Relaxed structures from a DFT study of SiO adsorbed on Si-terminated Mo3Si(110)

They can include metastable forms and reference structures, such as a clean host or a free molecule. Learned potentials proposed many of the starting structures, and made any amorphous part.

A slab (Mo48OSi25), relaxed in rev-vdW-DF2 with the first 32 atoms held:
74
Lattice="11.9807 0 0 -3.9936 11.2955 0 0 0 22.5" pbc="T T F"
Si 5.99 0 6
Si 9.984 1.412 6
Si 1.997 2.824 6
Si 5.99 4.236 6
Si -1.997 5.648 6
Si 1.997 7.06 6
Si 5.99 8.472 6
Si -1.997 9.884 6
Mo 0.499 0.706 6.865
Mo 3.494 0.706 6.865
Mo -0.499 3.53 6.865
Mo 8.486 3.53 6.865
Mo 4.493 6.354 6.865
Mo 7.488 6.354 6.865
Mo 0.499 9.178 6.865
Mo 3.494 9.178 6.865
Mo 7.987 0.706 7.729
Mo 5.99 2.118 7.729
Mo 3.994 3.53 7.729
Mo 1.997 4.942 7.729
Mo 0 6.354 7.729
Mo -1.997 7.766 7.729
Mo 7.987 9.178 7.729
Mo 5.99 10.589 7.729
Mo 1.498 2.118 8.594
Mo 10.483 2.118 8.594
Mo 6.489 4.942 8.594
Mo 9.485 4.942 8.594
Mo 2.496 7.766 8.594
Mo 5.491 7.766 8.594
Mo -1.498 10.589 8.594
Mo 1.498 10.589 8.594
Si 0.013 0.002 9.427
Si 3.978 1.397 9.441
Si 7.985 2.837 9.427
Si 4.005 5.658 9.443
Si 7.978 7.04 9.441
Si 0.006 8.486 9.443
Si 3.989 9.878 9.443
Si -0.008 4.224 9.454
Mo 9.433 0.632 10.339
Mo 6.544 0.787 10.314
Mo 5.424 3.443 10.313
Mo 2.529 3.619 10.331
Mo 1.459 6.3 10.29
Mo -1.425 6.415 10.331
Mo -2.555 9.086 10.313
Mo 6.547 9.256 10.314
Mo -0.02 2.086 11.135
Mo 9.96 3.5 11.135
Mo 1.987 0.692 11.164
Mo 7.976 4.928 11.164
Mo 5.989 6.355 11.164
Mo 4.003 7.779 11.165
Mo 2.006 9.191 11.165
Mo 0.001 10.589 11.164
Mo 4.452 2.05 12.111
Mo 7.524 2.167 12.087
Mo 0.455 4.88 12.108
Mo 3.545 5.02 12.085
Mo 8.436 7.705 12.111
Mo -0.443 7.84 12.085
Mo 4.467 10.554 12.114
Mo 7.522 10.641 12.087
Si 6.035 0.065 12.693
Si 2.062 2.866 12.7
Si 5.938 4.167 12.685
Si -1.979 5.723 12.7
Si 1.959 7.007 12.683
Si 6.036 8.536 12.693
Si -2.045 9.811 12.685
Si 9.921 1.324 12.852
Si -0.642 3.327 13.537
O 10.489 2.128 14.31

A slab (Mo48OSi25), relaxed in rev-vdW-DF2 with the first 32 atoms held:
74
Lattice="11.9807 0 0 -3.9936 11.2955 0 0 0 22.5" pbc="T T F"
Si 5.99 0 6
Si 9.984 1.412 6
Si 1.997 2.824 6
Si 5.99 4.236 6
Si -1.997 5.648 6
Si 1.997 7.06 6
Si 5.99 8.472 6
Si -1.997 9.884 6
Mo 0.499 0.706 6.865
Mo 3.494 0.706 6.865
Mo -0.499 3.53 6.865
Mo 8.486 3.53 6.865
Mo 4.493 6.354 6.865
Mo 7.488 6.354 6.865
Mo 0.499 9.178 6.865
Mo 3.494 9.178 6.865
Mo 7.987 0.706 7.729
Mo 5.99 2.118 7.729
Mo 3.994 3.53 7.729
Mo 1.997 4.942 7.729
Mo 0 6.354 7.729
Mo -1.997 7.766 7.729
Mo 7.987 9.178 7.729
Mo 5.99 10.589 7.729
Mo 1.498 2.118 8.594
Mo 10.483 2.118 8.594
Mo 6.489 4.942 8.594
Mo 9.485 4.942 8.594
Mo 2.496 7.766 8.594
Mo 5.491 7.766 8.594
Mo -1.498 10.589 8.594
Mo 1.498 10.589 8.594
Si 0.014 0.014 9.438
Si 3.983 1.409 9.428
Si 4.002 5.659 9.438
Si 7.976 7.046 9.444
Si 0 8.478 9.433
Si 3.993 9.877 9.423
Si 7.985 2.821 9.451
Si 0.001 4.232 9.452
Mo 9.438 0.621 10.315
Mo 5.431 3.447 10.316
Mo 2.553 3.62 10.315
Mo -1.444 6.421 10.289
Mo -2.548 9.091 10.317
Mo 6.551 9.264 10.312
Mo 6.537 0.768 10.373
Mo 1.438 6.304 10.359
Mo 3.995 7.775 11.133
Mo 2.001 9.186 11.09
Mo -0.006 10.608 11.089
Mo 1.996 0.717 11.163
Mo -0.002 2.122 11.165
Mo 9.978 3.526 11.169
Mo 7.987 4.936 11.168
Mo 5.989 6.349 11.164
Mo 4.46 2.041 12.097
Mo 7.536 2.175 12.106
Mo 0.477 4.904 12.104
Mo 3.539 5.013 12.104
Mo 8.443 7.703 12.093
Mo -0.444 7.913 12.102
Mo 4.453 10.536 12.085
Mo 7.53 10.646 12.111
Si 9.942 1.343 12.698
Si 2.052 2.896 12.687
Si 5.943 4.166 12.693
Si -1.921 5.741 12.681
Si 6.027 8.534 12.682
Si -2.033 9.843 12.687
Si 1.995 11.272 12.83
Si 2.047 6.989 12.861
Si 1.076 9.184 13.745
O 2.119 7.934 14.28

A slab (Mo48OSi25), relaxed in rev-vdW-DF2 with the first 32 atoms held:
74
Lattice="11.9807 0 0 -3.9936 11.2955 0 0 0 22.5" pbc="T T F"
Si 5.99 0 6
Si 9.984 1.412 6
Si 1.997 2.824 6
Si 5.99 4.236 6
Si -1.997 5.648 6
Si 1.997 7.06 6
Si 5.99 8.472 6
Si -1.997 9.884 6
Mo 0.499 0.706 6.865
Mo 3.494 0.706 6.865
Mo -0.499 3.53 6.865
Mo 8.486 3.53 6.865
Mo 4.493 6.354 6.865
Mo 7.488 6.354 6.865
Mo 0.499 9.178 6.865
Mo 3.494 9.178 6.865
Mo 7.987 0.706 7.729
Mo 5.99 2.118 7.729
Mo 3.994 3.53 7.729
Mo 1.997 4.942 7.729
Mo 0 6.354 7.729
Mo -1.997 7.766 7.729
Mo 7.987 9.178 7.729
Mo 5.99 10.589 7.729
Mo 1.498 2.118 8.594
Mo 10.483 2.118 8.594
Mo 6.489 4.942 8.594
Mo 9.485 4.942 8.594
Mo 2.496 7.766 8.594
Mo 5.491 7.766 8.594
Mo -1.498 10.589 8.594
Mo 1.498 10.589 8.594
Si 0.016 0.013 9.439
Si 3.979 1.417 9.426
Si 7.992 2.828 9.439
Si 0.003 4.223 9.442
Si 4.004 5.669 9.449
Si 0.007 8.473 9.424
Si 3.997 9.871 9.433
Si 7.977 7.062 9.453
Mo 9.438 0.619 10.319
Mo 6.542 0.799 10.346
Mo 5.424 3.462 10.317
Mo 2.557 3.623 10.316
Mo -1.465 6.408 10.282
Mo 6.552 9.265 10.318
Mo 1.442 6.296 10.351
Mo -2.524 9.098 10.365
Mo 2.017 9.213 11.081
Mo 0.022 10.608 11.077
Mo 2.009 0.708 11.166
Mo 0.004 2.111 11.161
Mo 9.974 3.512 11.159
Mo 7.981 4.933 11.162
Mo 5.99 6.357 11.173
Mo 3.987 7.774 11.185
Mo -0.483 7.831 12.031
Mo 4.458 2.066 12.097
Mo 7.539 2.191 12.1
Mo 0.445 4.856 12.065
Mo 3.516 5.02 12.139
Mo 8.454 7.693 12.104
Mo 4.456 10.535 12.103
Mo 7.556 10.645 12.111
Si 9.951 1.336 12.695
Si 2.049 2.889 12.684
Si 5.932 4.178 12.697
Si -1.942 5.696 12.682
Si 6.046 8.542 12.692
Si 6.016 0.042 12.774
Si 1.97 7.029 12.765
Si -1.968 9.855 12.786
Si 0.462 9.717 13.737
O 0.938 8.012 13.828
